Relaxed structures: monolayer GeS on Cu(110)

The learned potential PET-MAD placed the sheet on the contact. DFT then relaxed the sheet and the contact's outer planes.

The sheet on a slab of the contact (Cu63Ge10S10), relaxed in r2SCAN+rVV10:
83
Lattice="3.5325 0 0 0 23.0335 0 0 0 26.1331" pbc="T T F"
Cu 0 0 7.019
Cu 0 2.559 7.019
Cu 0 5.119 7.019
Cu 0 7.678 7.019
Cu 0 10.237 7.019
Cu 0 12.796 7.019
Cu 0 15.356 7.019
Cu 0 17.915 7.019
Cu 0 20.474 7.019
Cu 1.766 1.28 8.152
Cu 1.766 3.839 8.152
Cu 1.766 6.398 8.152
Cu 1.766 8.957 8.152
Cu 1.766 11.517 8.152
Cu 1.766 14.076 8.152
Cu 1.766 16.635 8.152
Cu 1.766 19.195 8.152
Cu 1.766 21.754 8.152
Cu 0 0 9.472
Cu 0 2.559 9.472
Cu 0 5.119 9.472
Cu 0 7.678 9.472
Cu 0 10.237 9.472
Cu 0 12.796 9.472
Cu 0 15.356 9.472
Cu 0 17.915 9.472
Cu 0 20.474 9.472
Cu 1.766 1.28 10.701
Cu 1.766 3.839 10.701
Cu 1.766 6.398 10.701
Cu 1.766 8.957 10.701
Cu 1.766 11.517 10.701
Cu 1.766 14.076 10.701
Cu 1.766 16.635 10.701
Cu 1.766 19.195 10.701
Cu 1.766 21.754 10.701
Cu 0 0 11.991
Cu 0 2.559 11.991
Cu 0 5.119 11.991
Cu 0 7.678 11.991
Cu 0 10.237 11.991
Cu 0 12.796 11.991
Cu 0 15.356 11.991
Cu 0 17.915 11.991
Cu 0 20.474 11.991
Cu 1.763 1.274 13.207
Cu 1.764 3.834 13.21
Cu 1.764 6.409 13.194
Cu 1.765 8.957 13.215
Cu 1.764 11.533 13.211
Cu 1.766 14.056 13.219
Cu 1.767 16.628 13.245
Cu 1.768 21.762 13.209
Cu 1.767 19.191 13.262
Cu 0.004 15.352 14.417
Cu 3.531 5.153 14.488
Cu 3.531 10.238 14.507
Cu 0 17.898 14.475
Cu 0.009 20.463 14.454
Cu 3.525 2.576 14.56
Cu 3.53 7.668 14.565
Cu 3.524 12.823 14.631
Cu 3.528 23.008 14.591
Ge 1.758 1.331 15.67
Ge 1.764 6.394 15.711
Ge 1.759 11.421 15.681
S 3.502 3.892 16.361
S 3.485 8.927 16.385
Ge 1.724 19.76 16.407
Ge 1.728 15.849 16.5
S 3.457 21.724 16.465
S 3.487 14.041 16.558
S 3.47 17.89 16.84
S 1.741 1.393 18.029
S 1.731 11.405 18.044
S 1.754 6.403 18.085
Ge 3.511 2.99 18.524
Ge 3.522 7.998 18.561
Ge 3.497 12.913 18.71
S 1.718 20.119 18.919
Ge 3.487 21.737 18.931
S 1.714 15.754 18.98
Ge 3.479 17.372 19.255
